Relaxed point defects in Tl3BeCl5 (I4/mcm)

Each is one defect in a periodic cell, named by the atoms that it adds and removes. Nearby atoms may have rearranged, and its site needn't be the most stable one. Unless it was free, the lattice is the bulk crystal's, which may come from another functional.

One interstitial Be atom (Be9Cl40Tl24, charge +1, atomic moments summing to 0.5 μB), relaxed in r2SCAN+rVV10:
73
Lattice="-8.3852 -8.3852 0 8.3852 -8.3852 0 0 0 13.3645" pbc="T T T"
Tl 2.9 -7.031 0.045
Tl -1.429 -5.492 0.043
Cl -0.087 -8.523 0.213
Tl -5.608 -7.043 0.189
Cl -4.175 -4.244 0.198
Be -0.916 -9 1.947
Cl 5.547 -7.318 2.031
Cl -1.089 -2.919 2.047
Cl -1.266 -11.039 2.062
Cl -5.316 -9.687 2.095
Cl -2.64 -7.827 2.068
Cl 0.984 -13.524 2.206
Cl 1.124 -5.36 2.173
Cl 3.042 -9.435 2.274
Be -4.134 -8.63 3.339
Tl -8.348 -8.416 3.279
Be 4.391 -8.353 3.329
Be -0.059 -4.144 3.294
Tl 4.122 -12.36 3.427
Be -0.12 -12.348 3.392
Tl 4.069 -4.169 3.364
Tl 0.424 -7.99 3.987
Cl -5.149 -7.131 4.176
Cl -1.403 -13.464 4.432
Cl -1.387 -5.242 4.372
Cl 5.498 -9.571 4.521
Cl 3.466 -7.024 4.533
Cl 1.11 -3.054 4.544
Cl 0.992 -11.205 4.578
Cl -3.164 -9.735 4.689
Tl 1.344 -13.945 6.472
Tl 1.255 -5.714 6.54
Cl -8.342 -8.394 6.622
Tl -2.912 -7.032 6.63
Cl 4.168 -12.554 6.654
Tl 2.875 -9.694 6.663
Tl 5.64 -7.012 6.733
Tl -1.319 -2.865 6.727
Tl -5.589 -9.802 6.789
Cl 4.065 -4.237 6.775
Tl -1.442 -11.293 6.895
Cl -0.142 -8.527 7.065
Cl -5.389 -7.093 8.719
Cl 1.305 -11.562 8.755
Cl 5.306 -9.573 8.842
Cl 2.99 -7.222 8.8
Cl -1.207 -5.435 8.82
Cl -1.051 -13.839 8.893
Cl 1.148 -3.131 8.908
Cl -3.157 -9.521 8.995
Tl 4.077 -4.32 9.897
Tl -4.189 -4.194 9.919
Be 0.153 -12.653 10.008
Tl -0.1 -8.39 10.029
Be 4.131 -8.394 10.005
Tl 8.311 -8.397 9.967
Be -4.332 -8.235 10.017
Be -0.055 -4.301 10.039
Cl -0.991 -11.43 11.144
Cl 2.945 -9.534 11.185
Cl -5.608 -9.319 11.181
Cl 5.295 -7.227 11.196
Cl -1.23 -3.132 11.221
Cl 1.284 -13.787 11.268
Cl -3.199 -7.096 11.256
Cl 1.074 -5.484 11.254
Tl -3.125 -9.972 12.869
Cl -0.014 -16.753 13.344
Tl -1.317 -13.948 13.269
Tl 1.527 -11.318 13.333
Tl 5.528 -9.751 13.297
Cl 4.167 -4.284 13.334
Tl 1.297 -2.861 13.26

One interstitial Tl atom (Be8Cl40Tl25, charge +3), relaxed in r2SCAN+rVV10:
73
Lattice="-8.3852 -8.3852 0 8.3852 -8.3852 0 0 0 13.3645" pbc="T T T"
Tl 5.525 -9.707 0.047
Tl 1.205 -2.866 0.015
Tl -1.177 -8.939 2.006
Cl -1.198 -11.622 2.084
Cl -5.418 -9.473 2.051
Cl 2.871 -9.386 2.129
Cl 1.152 -5.499 2.143
Cl 1.283 -13.722 2.156
Cl -3.168 -7.061 2.155
Cl 5.258 -7.089 2.232
Cl -1.213 -3.156 2.233
Be 4.14 -8.359 3.293
Be -4.35 -8.343 3.321
Be 0.041 -4.28 3.339
Be 0.135 -12.634 3.387
Tl 4.106 -12.437 3.358
Tl 8.353 -8.404 3.384
Tl 4.082 -4.186 3.388
Tl 0.47 -7.964 4.056
Cl -3.009 -9.516 4.314
Cl 1.13 -11.265 4.466
Cl 5.257 -9.528 4.478
Cl 1.202 -3.092 4.487
Cl -1 -13.789 4.56
Cl -5.448 -7.265 4.566
Cl 2.935 -7.204 4.63
Cl -1.013 -5.548 4.572
Tl -1.413 -11.306 6.629
Cl 0.054 -8.343 6.576
Cl -4.178 -4.238 6.611
Cl 4.196 -4.201 6.602
Tl -1.334 -2.819 6.639
Tl -5.568 -9.73 6.731
Tl 5.603 -7.07 6.702
Tl -2.98 -6.989 6.735
Cl 0.009 -0.009 6.686
Tl 1.329 -13.965 6.83
Tl 2.967 -9.893 6.804
Tl 1.425 -5.338 6.909
Cl -1.265 -13.658 8.816
Cl 1.013 -11.29 8.841
Cl -2.952 -9.582 8.79
Cl 5.401 -9.583 8.82
Cl 3.057 -7.264 8.814
Cl -1.242 -5.312 8.837
Cl 1.089 -2.939 8.892
Cl -5.32 -7.303 8.969
Tl 4.197 -4.285 9.925
Tl 4.196 -12.559 10.006
Be -0.114 -12.494 10.016
Be -4.076 -8.475 10.04
Tl -0.015 -8.365 9.964
Be 4.222 -8.42 10.007
Tl 8.322 -8.381 9.988
Be -0.069 -4.167 10.038
Cl 1.098 -13.695 11.124
Cl 3.066 -9.578 11.199
Cl 5.396 -7.248 11.183
Cl 1.112 -5.352 11.174
Cl -1.235 -3.013 11.242
Cl -1.247 -11.382 11.29
Cl -5.207 -9.721 11.254
Cl -2.918 -7.397 11.294
Tl -3.199 -10.033 13.233
Cl 0.053 -8.38 13.204
Tl -5.607 -7.003 13.186
Tl -1.281 -14.069 13.303
Tl 1.48 -11.368 13.257
Tl 2.933 -6.975 13.254
Tl -1.427 -5.399 13.256
Cl -4.182 -4.192 13.307
Cl 4.162 -4.183 13.351
Cl 0.005 -0.049 13.35

One interstitial Tl atom (Be8Cl40Tl25, charge +1), loosely relaxed in r2SCAN+rVV10:
73
Lattice="-8.3852 -8.3852 0 8.3852 -8.3852 0 0 0 13.3645" pbc="T T T"
Tl 1.399 -11.264 0.028
Tl 5.546 -9.725 0.034
Tl 1.262 -2.869 0.004
Tl -1.224 -8.921 1.979
Cl -1.407 -11.862 2.086
Cl -5.358 -9.538 2.1
Cl 5.45 -7.163 2.117
Cl 1.18 -5.415 2.147
Cl 1.202 -13.79 2.166
Cl 3.005 -9.374 2.249
Cl -1.2 -3.118 2.157
Cl -3.414 -6.904 2.251
Be -0.056 -12.73 3.341
Be 4.334 -8.297 3.341
Be 0.008 -4.239 3.332
Tl -0.023 -0.046 3.333
Tl 4.083 -12.421 3.353
Be -4.383 -8.303 3.383
Tl 4.125 -4.142 3.384
Tl 0.701 -8.006 4.166
Cl 0.968 -11.335 4.399
Cl 5.427 -9.529 4.509
Cl -3.093 -9.444 4.497
Cl -1.125 -5.418 4.54
Cl 1.168 -3.047 4.501
Cl -1.096 -13.889 4.626
Cl -5.588 -7.315 4.64
Cl 3.369 -7.021 4.643
Cl 4.169 -12.579 6.608
Tl -1.336 -2.866 6.642
Tl 1.312 -13.91 6.74
Cl -4.178 -12.578 6.687
Tl -1.394 -11.233 6.657
Tl 2.925 -9.839 6.681
Tl -5.568 -9.747 6.727
Tl -2.908 -7.001 6.685
Cl 0.013 -0.037 6.746
Tl 5.64 -7.071 6.818
Tl 1.419 -5.435 6.821
Cl -0.015 -8.363 6.859
Cl 1.147 -11.349 8.806
Cl 5.334 -9.656 8.792
Cl -3.04 -9.566 8.841
Cl 3.014 -7.311 8.837
Cl -5.378 -7.219 8.825
Cl -1.21 -5.338 8.841
Cl 1.11 -3.01 8.844
Cl -1.169 -13.684 8.861
Tl -0.027 -8.372 9.947
Tl 4.176 -4.274 9.94
Be 0.014 -12.517 10.01
Be 4.195 -8.481 10.001
Be -4.215 -8.388 9.987
Tl 8.368 -8.392 9.99
Tl -4.199 -4.209 10.023
Be -0.043 -4.188 10.034
Cl -5.411 -9.596 11.139
Cl 5.392 -7.303 11.131
Cl 1.208 -13.673 11.172
Cl -1.134 -11.376 11.228
Cl 3.068 -9.639 11.213
Cl -3.07 -7.252 11.209
Cl 1.151 -5.337 11.183
Cl -1.205 -3.031 11.238
Cl 0.162 -8.323 12.972
Tl -3.172 -9.987 13.059
Tl -1.299 -14.041 13.214
Cl 4.166 -12.55 13.335
Tl 2.909 -7.052 13.288
Tl -5.605 -7.024 13.293
Tl -1.424 -5.526 13.325
Cl 4.167 -4.223 13.259
Cl 0.002 -0.062 13.352

One interstitial Tl atom (Be8Cl40Tl25, charge +2, atomic moments summing to 0.8 μB), loosely relaxed in r2SCAN+rVV10:
73
Lattice="-8.3852 -8.3852 0 8.3852 -8.3852 0 0 0 13.3645" pbc="T T T"
Tl 1.238 -2.875 0.004
Tl 5.541 -9.718 0.059
Tl -1.15 -8.921 2.015
Cl -1.346 -11.746 2.07
Cl -5.377 -9.536 2.086
Cl 1.205 -13.766 2.174
Cl 2.935 -9.362 2.211
Cl 5.359 -7.115 2.162
Cl -3.274 -6.998 2.22
Cl 1.187 -5.447 2.151
Cl -1.205 -3.147 2.203
Tl 4.079 -12.432 3.332
Be 4.25 -8.307 3.327
Be 0.036 -4.255 3.344
Tl -0.032 -0.037 3.349
Be -0.014 -12.677 3.356
Be -4.352 -8.342 3.355
Tl 4.12 -4.157 3.389
Tl 0.591 -7.985 4.098
Cl 1.001 -11.291 4.419
Cl -3.04 -9.485 4.432
Cl 5.371 -9.511 4.484
Cl 1.19 -3.053 4.498
Cl -1.099 -13.831 4.596
Cl -5.525 -7.312 4.597
Cl -1.054 -5.473 4.573
Cl 3.162 -7.107 4.661
Cl -4.196 -4.232 6.575
Tl -1.336 -2.852 6.631
Tl 1.319 -13.927 6.746
Cl -4.157 -12.581 6.659
Tl -1.404 -11.264 6.662
Tl 2.976 -9.883 6.72
Tl -5.563 -9.741 6.732
Cl 0.061 -8.339 6.731
Tl -2.952 -6.992 6.678
Cl 0.016 -0.026 6.721
Tl 5.628 -7.074 6.783
Tl 1.443 -5.359 6.876
Cl 1.115 -11.333 8.814
Cl 5.354 -9.638 8.813
Cl -2.994 -9.546 8.823
Cl 3.025 -7.307 8.828
Cl -1.222 -5.341 8.826
Cl -1.181 -13.692 8.852
Cl -5.363 -7.241 8.853
Cl 1.097 -2.984 8.869
Tl 4.186 -4.279 9.942
Be -0.013 -12.513 10.014
Be 4.194 -8.467 10.011
Be -4.171 -8.398 10.001
Tl -0.026 -8.368 9.952
Tl 8.361 -8.393 9.986
Tl -4.197 -4.208 10.029
Be -0.061 -4.192 10.033
Cl 1.189 -13.675 11.167
Cl -1.164 -11.375 11.242
Cl -5.344 -9.624 11.168
Cl 3.043 -9.61 11.218
Cl -3.036 -7.266 11.232
Cl 5.382 -7.291 11.16
Cl 1.121 -5.367 11.173
Cl -1.224 -3.034 11.24
Tl -3.183 -9.983 13.132
Cl 0.062 -8.364 13.056
Tl -1.293 -14.054 13.234
Cl 4.174 -12.56 13.341
Tl -5.608 -7.029 13.275
Tl 2.918 -7.011 13.274
Tl -1.438 -5.461 13.31
Cl 4.164 -4.209 13.269
Tl 1.44 -11.321 13.356
Cl -0.003 -0.063 13.36

Cl in place of one Be atom (Be7Cl41Tl24, charge -1), relaxed in r2SCAN+rVV10:
72
Lattice="-8.3852 -8.3852 0 8.3852 -8.3852 0 0 0 13.3645" pbc="T T T"
Tl 5.573 -9.752 0.013
Tl -1.334 -5.615 0.006
Tl -1.254 -13.904 0.119
Cl -4.172 -12.553 0.087
Cl -1.084 -10.854 1.795
Cl 1.395 -13.897 1.905
Cl 3.01 -9.544 2.102
Cl 5.328 -7.229 2.136
Cl -1.16 -3.05 2.122
Cl -5.381 -9.538 2.17
Cl -3.042 -7.21 2.159
Cl 1.123 -5.394 2.16
Tl 0.099 -16.637 3.192
Tl 3.915 -12.575 3.35
Cl -1.296 -12.508 3.266
Be -4.182 -8.374 3.333
Be 4.195 -8.42 3.32
Be -0.049 -4.21 3.336
Tl 3.954 -4.224 3.348
Tl 0.12 -8.466 3.527
Cl -3.027 -9.566 4.495
Cl 5.355 -9.586 4.478
Cl 3.031 -7.261 4.527
Cl -1.186 -5.37 4.531
Cl 1.108 -3.037 4.532
Cl -5.343 -7.241 4.569
Cl -1.253 -14.206 4.816
Cl 1.394 -11.242 4.771
Tl -1.265 -11.272 6.533
Tl 1.371 -13.844 6.629
Tl -5.562 -9.756 6.642
Tl 2.877 -9.787 6.733
Tl -2.812 -7.048 6.665
Tl 1.349 -5.586 6.695
Cl 4.185 -4.251 6.692
Cl -4.137 -4.214 6.739
Tl -1.359 -2.811 6.652
Cl 0.004 -0.025 6.732
Cl 0.009 -8.391 6.754
Tl 5.432 -7.177 6.779
Cl -3.015 -9.609 8.745
Cl -1.208 -13.748 8.801
Cl -5.34 -7.239 8.757
Cl -1.153 -5.348 8.82
Cl 1.165 -3.063 8.797
Cl 1.126 -11.416 8.863
Cl 3.051 -7.187 8.949
Cl 5.429 -9.557 8.978
Be -4.178 -8.425 9.918
Tl -4.163 -12.587 9.957
Be -0.052 -12.602 10.011
Tl -8.368 -8.368 9.97
Tl -4.163 -4.214 9.996
Be 0.014 -4.203 10.014
Tl 0.018 -8.435 10.082
Be 4.239 -8.361 10.102
Cl -5.378 -9.599 11.056
Cl -2.984 -7.249 11.058
Cl 1.122 -13.797 11.156
Cl -1.2 -11.453 11.219
Cl 3.053 -9.538 11.242
Cl 1.176 -5.355 11.206
Cl -1.12 -3.047 11.225
Cl 5.387 -7.185 11.294
Tl -3.009 -9.656 13.23
Cl -4.102 -4.216 13.249
Tl 1.464 -11.361 13.329
Cl -0.007 -8.402 13.272
Tl -5.517 -7.01 13.323
Tl 1.363 -2.828 13.344
Cl 0.002 -0.026 13.322
Tl 2.822 -7.034 13.362

Cl in place of one Be atom (Be7Cl41Tl24, charge -3), relaxed in r2SCAN+rVV10:
72
Lattice="-8.3852 -8.3852 0 8.3852 -8.3852 0 0 0 13.3645" pbc="T T T"
Tl -1.341 -5.491 0.032
Tl -2.806 -9.668 0.097
Tl 1.48 -2.813 0.134
Tl 2.735 -7.033 0.19
Tl 1.016 -11.543 0.592
Cl -0.991 -13.559 1.643
Cl 2.08 -13.956 2.108
Cl 5.293 -7.42 2.063
Cl -1.233 -2.981 2.09
Cl 3.042 -9.685 2.234
Cl -1.276 -10.521 2.34
Cl -5.332 -9.437 2.26
Cl -2.97 -7.17 2.306
Cl 1.174 -5.198 2.261
Tl 0.031 -16.053 3.063
Tl -3.426 -12.641 3.061
Be 4.223 -8.472 3.363
Tl 0.078 -8.204 3.422
Be -0.076 -4.039 3.37
Be -4.186 -8.302 3.467
Tl 4.133 -12.504 3.593
Cl 3.116 -7.208 4.497
Cl 5.453 -9.516 4.584
Cl -1.192 -5.237 4.581
Cl 0.991 -2.821 4.553
Cl 1.303 -11.507 4.693
Cl -3.135 -9.469 4.751
Cl -5.299 -7.183 4.757
Cl -1.36 -14.019 4.969
Tl -1.262 -11.289 6.398
Tl 2.821 -9.802 6.493
Tl 1.256 -13.898 6.63
Tl -5.578 -9.801 6.627
Cl -0.032 -8.375 6.573
Tl 1.382 -5.527 6.581
Tl -2.796 -7.023 6.788
Cl -4.178 -4.242 6.82
Cl 4.137 -4.246 6.819
Tl -1.383 -2.788 6.765
Cl 8.311 -8.425 6.932
Tl 5.449 -7.087 6.861
Cl 1.074 -11.321 8.678
Cl -3.032 -9.642 8.757
Cl 2.605 -7.52 8.765
Cl -5.391 -7.338 8.811
Cl 1.206 -3.03 8.824
Cl -1.038 -5.364 8.894
Cl -1.165 -13.71 8.97
Cl 5.156 -9.676 9.017
Tl -4.168 -12.529 10.003
Be 0.065 -12.458 9.989
Be 3.758 -8.607 10.016
Be -4.167 -8.475 9.957
Tl -8.241 -8.444 9.969
Tl -4.178 -4.199 10.045
Tl -0.094 -8.468 10.097
Be 0.105 -4.191 10.065
Cl -2.982 -7.261 11.047
Cl 1.376 -13.551 11.099
Cl -5.325 -9.655 11.131
Cl 4.704 -7.239 11.132
Cl -1.055 -11.318 11.239
Cl -1.026 -2.995 11.236
Cl 2.731 -9.779 11.288
Cl 1.3 -5.297 11.255
Tl -1.36 -14.314 12.422
Cl -4.061 -4.183 13.191
Cl -4.12 -12.604 13.307
Tl 5.405 -9.797 13.271
Cl -8.289 -8.443 13.309
Cl -0.031 -8.288 13.251
Tl -5.396 -7.053 13.299

Cl in place of one Be atom (Be7Cl41Tl24, charge -2, atomic moments summing to 0.9 μB), relaxed in r2SCAN+rVV10:
72
Lattice="-8.3852 -8.3852 0 8.3852 -8.3852 0 0 0 13.3645" pbc="T T T"
Tl 2.845 -7.015 0.014
Tl 1.344 -2.783 0.023
Cl -4.193 -12.497 0.101
Tl -1.31 -13.692 0.327
Cl -0.954 -10.632 1.593
Cl 1.386 -13.863 1.937
Cl 3.027 -9.557 2.089
Cl -3.069 -7.143 2.128
Cl 1.035 -5.407 2.147
Cl -1.226 -3.051 2.118
Cl -5.353 -9.514 2.192
Cl 5.39 -7.294 2.174
Tl 0.114 -16.594 3.182
Cl -1.577 -12.544 3.282
Be 4.21 -8.458 3.329
Be -4.17 -8.321 3.329
Be -0.115 -4.213 3.332
Tl 3.86 -4.219 3.316
Tl 3.876 -12.577 3.352
Tl 0.123 -8.536 3.507
Cl 5.32 -9.649 4.511
Cl -2.982 -9.466 4.492
Cl 3.04 -7.28 4.497
Cl -1.239 -5.368 4.542
Cl 1.037 -3.029 4.522
Cl -5.35 -7.208 4.568
Cl 1.388 -11.305 4.716
Cl -1.012 -14.489 5.051
Tl -1.307 -11.492 6.296
Tl -5.543 -9.774 6.62
Tl 1.337 -5.626 6.649
Tl 1.402 -13.885 6.718
Tl 2.851 -9.8 6.712
Cl -0.005 -8.434 6.694
Tl -2.797 -7.07 6.693
Cl 4.186 -4.306 6.661
Tl -1.349 -2.84 6.703
Tl 5.453 -7.236 6.772
Cl -4.123 -4.212 6.76
Cl 0.075 -0.167 6.952
Cl -3.021 -9.651 8.742
Cl -1.214 -13.738 8.81
Cl -5.328 -7.283 8.752
Cl 1.252 -3.126 8.757
Cl 1.118 -11.409 8.862
Cl -1.084 -5.381 8.87
Cl 5.385 -9.574 9.003
Cl 3.012 -7.183 8.965
Tl -4.134 -12.591 9.936
Be -4.174 -8.466 9.916
Be -0.063 -12.59 10.014
Tl -0.002 -8.464 9.994
Tl -4.191 -4.216 10.009
Be 0.095 -4.196 10.018
Tl -0.009 -16.725 10.052
Be 4.224 -8.34 10.112
Cl -3.001 -7.249 11.029
Cl -5.393 -9.612 11.062
Cl 1.116 -13.782 11.16
Cl -1.203 -11.439 11.219
Cl -1.062 -3.001 11.175
Cl 3.055 -9.513 11.269
Cl 5.382 -7.165 11.287
Cl 1.262 -5.269 11.262
Cl 0.073 -8.235 13.067
Cl -4.112 -4.203 13.228
Tl 1.445 -11.322 13.302
Tl -2.97 -9.591 13.254
Tl -5.534 -6.996 13.322
Tl -1.337 -5.571 13.312
Cl -0.008 -16.752 13.351
Tl 5.588 -9.719 13.353

Cl in place of one Tl atom (Be8Cl41Tl23, charge -2), relaxed in r2SCAN+rVV10:
72
Lattice="-8.3852 -8.3852 0 8.3852 -8.3852 0 0 0 13.3645" pbc="T T T"
Tl -0.997 -13.579 0.018
Tl 5.607 -9.64 0.012
Tl 2.936 -6.968 0.013
Cl -4.164 -12.501 0.064
Cl -8.313 -8.355 0.077
Cl 0.011 -8.141 0.274
Cl -3.957 -4.182 0.267
Cl 3.057 -9.526 2.045
Cl -5.321 -9.529 2.106
Cl -3.026 -7.22 2.112
Cl 5.386 -7.189 2.215
Cl 1.269 -5.244 2.169
Cl -1.062 -2.925 2.174
Cl 1.228 -13.733 2.287
Cl -1.157 -11.349 2.278
Tl 0.022 -16.711 3.308
Tl -4.133 -12.552 3.292
Tl 4.124 -12.505 3.323
Tl 0.072 -8.453 3.325
Be -4.164 -8.365 3.309
Be 4.16 -8.417 3.28
Be 0.066 -4.125 3.349
Be 0.052 -12.52 3.379
Cl 5.296 -9.613 4.488
Cl -3.029 -9.516 4.523
Cl 2.959 -7.281 4.482
Cl -5.32 -7.236 4.521
Cl -1.127 -5.328 4.461
Cl -1.114 -13.685 4.574
Cl 1.208 -11.359 4.593
Cl 1.2 -2.986 4.577
Tl 5.478 -7.085 6.454
Tl 1.418 -13.961 6.649
Cl 4.156 -4.18 6.593
Cl 0.012 -0.038 6.584
Cl 4.202 -12.551 6.651
Tl -1.38 -11.16 6.667
Tl -5.498 -9.701 6.674
Cl 0.026 -8.376 6.657
Tl -2.784 -6.975 6.739
Tl 1.299 -5.609 6.668
Tl -1.415 -2.891 6.665
Tl 2.818 -9.763 6.806
Cl -1.271 -13.874 8.434
Cl 1.019 -11.574 8.834
Cl -3.013 -9.497 8.832
Cl 5.457 -9.425 8.759
Cl -5.306 -7.202 8.824
Cl 3.147 -7.113 8.762
Cl -1.159 -5.351 8.828
Cl 1.155 -3.037 8.769
Be -0.25 -12.843 9.837
Tl -0.02 -0.14 9.835
Tl 4.044 -4.21 9.861
Be -4.155 -8.341 10.04
Be 4.385 -8.188 9.965
Be -0.008 -4.197 9.995
Tl 3.446 -12.379 10.837
Tl 0.199 -9.143 10.841
Cl 0.801 -14.18 10.911
Cl -1.594 -11.792 10.9
Cl 5.54 -7.033 11.133
Cl -5.331 -9.514 11.22
Cl 3.262 -9.315 11.187
Cl 1.192 -5.328 11.177
Cl -1.142 -2.993 11.169
Cl -3.019 -7.2 11.261
Cl 1.195 -11.379 12.665
Tl -2.695 -9.78 13.344
Tl 1.385 -2.794 13.324
Tl -5.585 -6.889 13.351
Tl -1.265 -5.46 13.358

Cl in place of one Tl atom (Be8Cl41Tl23, charge -1, atomic moments summing to 0.8 μB), relaxed in r2SCAN+rVV10:
72
Lattice="-8.3852 -8.3852 0 8.3852 -8.3852 0 0 0 13.3645" pbc="T T T"
Cl 0.009 -16.737 0.005
Tl -1.159 -13.617 0.04
Tl 5.472 -9.734 0.006
Cl 0.036 -8.391 0.044
Tl -5.556 -6.958 0.019
Cl -4.074 -4.235 0.031
Cl 4.167 -4.19 0.006
Tl -1.379 -5.544 0.058
Cl -5.303 -9.599 2.093
Cl 3.042 -9.535 2.13
Cl 1.233 -5.336 2.134
Cl -1.102 -3.014 2.125
Cl 1.196 -13.648 2.195
Cl -2.98 -7.308 2.155
Cl 5.351 -7.188 2.201
Cl -1.272 -11.353 2.359
Tl 4.119 -12.499 3.241
Tl 0.005 -16.719 3.291
Tl -4.163 -12.585 3.332
Be -4.187 -8.431 3.326
Be 4.17 -8.4 3.325
Be 0.057 -4.185 3.316
Be 0.032 -12.504 3.376
Tl 0.07 -8.462 3.376
Cl 5.34 -9.581 4.508
Cl 2.989 -7.266 4.545
Cl -5.379 -7.248 4.453
Cl -1.118 -5.354 4.482
Cl 1.209 -3.023 4.506
Cl -1.08 -13.736 4.57
Cl 1.192 -11.351 4.593
Cl -3.092 -9.558 4.604
Tl 1.413 -13.958 6.628
Cl -8.363 -8.404 6.577
Tl -2.838 -6.993 6.633
Tl 5.566 -7.035 6.563
Cl 4.22 -12.521 6.711
Tl -1.368 -11.233 6.718
Tl -5.568 -9.735 6.722
Cl 0.015 -8.384 6.731
Tl 1.339 -5.563 6.693
Cl 4.181 -4.184 6.691
Tl -1.334 -2.84 6.655
Tl 2.885 -9.729 6.772
Cl -1.033 -13.938 8.651
Cl 1.135 -11.464 8.842
Cl -3.019 -9.416 8.769
Cl 5.551 -9.406 8.794
Cl 3.158 -7.141 8.776
Cl -1.22 -5.373 8.814
Cl -5.344 -7.133 8.883
Cl 1.096 -3.049 8.88
Be -0.076 -12.681 9.941
Be -4.166 -8.325 10.023
Be 4.349 -8.277 9.986
Be -0.066 -4.254 10.029
Tl 4.058 -4.238 9.993
Tl 0.024 -16.723 10.092
Tl 0.093 -8.626 10.138
Tl 4.093 -12.511 10.158
Cl -1.508 -11.616 10.861
Cl 3.189 -9.479 11.077
Cl 1.079 -13.76 11.201
Cl -5.301 -9.531 11.198
Cl 5.456 -7.097 11.209
Cl 1.097 -5.45 11.189
Cl -1.221 -3.107 11.245
Cl -2.992 -7.223 11.254
Cl 0.931 -10.918 13.078
Tl -2.734 -9.871 13.306
Tl 2.938 -7.055 13.344
Tl 1.337 -2.82 13.315

Be in place of one Cl atom (Be9Cl39Tl24, charge +1), loosely relaxed in r2SCAN+rVV10:
72
Lattice="-8.3852 -8.3852 0 8.3852 -8.3852 0 0 0 13.3645" pbc="T T T"
Cl -4.186 -4.188 0.039
Cl 4.175 -4.245 0.032
Tl -1.374 -13.953 0.092
Cl 0.003 -8.375 0.08
Cl -5.389 -9.577 2.145
Cl 5.125 -7.449 2.114
Cl -3.057 -7.238 2.138
Cl 1.239 -13.678 2.166
Cl -1.102 -11.35 2.169
Cl 1.166 -5.359 2.182
Cl -1.177 -3.03 2.178
Cl 2.67 -9.915 2.732
Be -4.234 -8.42 3.33
Tl -0.257 -8.176 3.312
Tl -3.984 -4.452 3.347
Be 0.023 -12.563 3.377
Tl -4.21 -12.543 3.351
Tl -8.353 -8.401 3.364
Be 0.014 -4.172 3.351
Be 4.271 -8.311 3.646
Be 1.546 -11.037 3.872
Cl -1.183 -13.779 4.423
Cl -3.05 -9.564 4.505
Cl -5.38 -7.244 4.513
Cl 1.169 -3.004 4.541
Cl 5.404 -9.544 4.646
Cl 3.036 -7.185 4.649
Cl -1.155 -5.348 4.55
Tl -1.246 -11.216 6.537
Tl 1.353 -13.845 6.57
Cl -4.183 -4.193 6.645
Cl 0.034 -16.705 6.659
Cl -4.119 -12.542 6.674
Tl 2.774 -9.819 6.7
Tl -5.526 -9.729 6.716
Cl 0.009 -8.376 6.675
Tl -2.859 -7.055 6.72
Tl 1.368 -5.495 6.735
Tl 5.598 -6.978 6.794
Tl -1.302 -2.827 6.761
Cl -1.129 -13.698 8.805
Cl -3 -9.552 8.826
Cl 5.299 -9.581 8.795
Cl 3.001 -7.259 8.798
Cl -5.348 -7.197 8.831
Cl -1.163 -5.361 8.831
Cl 1.181 -3.023 8.843
Cl 1.181 -11.391 8.864
Tl 0.026 -16.741 9.997
Tl -4.163 -12.555 9.983
Be 0.004 -12.567 10.032
Be -4.182 -8.383 10.008
Tl -0.025 -8.386 10.011
Be 4.181 -8.392 10
Tl -4.202 -4.226 10.042
Be 0.004 -4.19 10.01
Cl 1.142 -13.743 11.233
Cl -1.165 -11.432 11.239
Cl -5.351 -9.557 11.184
Cl 3.026 -9.54 11.205
Cl -3.025 -7.228 11.214
Cl 5.357 -7.225 11.174
Cl 1.17 -5.36 11.182
Cl -1.171 -3.016 11.172
Tl 1.337 -11.229 13.281
Tl -2.862 -9.777 13.343
Tl 5.577 -9.791 13.273
Tl -5.584 -7.05 13.347
Tl 2.791 -6.989 13.268
Tl -1.345 -5.535 13.307
Tl 1.347 -2.836 13.332
Cl 8.327 -8.407 13.355

Be in place of one Cl atom (Be9Cl39Tl24, charge +3), loosely relaxed in r2SCAN+rVV10:
72
Lattice="-8.3852 -8.3852 0 8.3852 -8.3852 0 0 0 13.3645" pbc="T T T"
Tl -0.849 -13.8 0.014
Tl 5.471 -10.059 0.012
Cl -0.116 -8.477 0.009
Tl -5.446 -7.031 0.001
Tl -1.386 -5.51 0.013
Cl -4.188 -4.297 0.01
Cl 5.302 -7.129 1.698
Cl -1.094 -11.479 2.094
Cl 2.992 -9.558 2.105
Cl -3.039 -7.286 2.077
Cl 1.257 -5.326 2.099
Cl -1.021 -2.984 2.102
Cl 1.303 -13.75 2.215
Cl -5.34 -9.609 2.171
Be -4.155 -8.436 3.33
Be 4.09 -8.437 3.317
Be 0.068 -4.196 3.316
Be 0.05 -12.603 3.356
Tl -4.147 -12.517 3.523
Tl -0.058 -8.425 3.513
Tl -4.133 -4.275 3.453
Tl -8.202 -8.413 3.598
Cl 5.482 -9.41 4.295
Cl -1.148 -13.822 4.448
Cl 3.102 -7.153 4.416
Cl -1.137 -5.366 4.449
Cl -2.956 -9.585 4.504
Cl -5.281 -7.254 4.544
Cl 1.176 -11.41 4.551
Cl 1.198 -3.061 4.566
Tl 1.387 -13.917 6.68
Cl 4.203 -12.557 6.683
Tl -1.296 -11.286 6.685
Tl -5.445 -9.774 6.686
Tl 2.924 -9.714 6.717
Cl -8.334 -8.421 6.674
Cl 0.088 -8.445 6.689
Tl -2.773 -7.038 6.676
Tl 5.58 -7.043 6.682
Tl 1.349 -5.566 6.692
Cl 4.221 -4.245 6.671
Tl -1.362 -2.86 6.683
Cl 1.179 -11.421 8.821
Cl -5.272 -7.239 8.813
Cl 1.186 -3.062 8.812
Cl -1.148 -13.827 8.91
Cl -2.945 -9.566 8.861
Cl -1.151 -5.368 8.902
Cl 3.123 -7.132 8.96
Cl 5.494 -9.395 9.066
Tl -4.151 -12.5 9.819
Tl -8.201 -8.415 9.755
Tl -0.043 -8.42 9.859
Tl -4.132 -4.259 9.918
Be 0.047 -12.615 10.012
Be -4.147 -8.416 10.031
Be 0.045 -4.202 10.05
Be 4.152 -8.374 10.102
Cl 1.298 -13.763 11.152
Cl -5.335 -9.593 11.183
Cl -1.098 -11.485 11.263
Cl 3.011 -9.545 11.257
Cl -3.034 -7.27 11.292
Cl 1.228 -5.34 11.264
Cl -1.048 -2.997 11.264
Cl 5.313 -7.149 11.614
Tl 1.453 -11.307 13.344
Be 4.566 -6.401 13.346
Cl 4.315 -4.48 13.321
Tl -2.874 -9.792 13.359
Tl 2.248 -7.354 13.356
Tl 1.421 -2.94 13.353
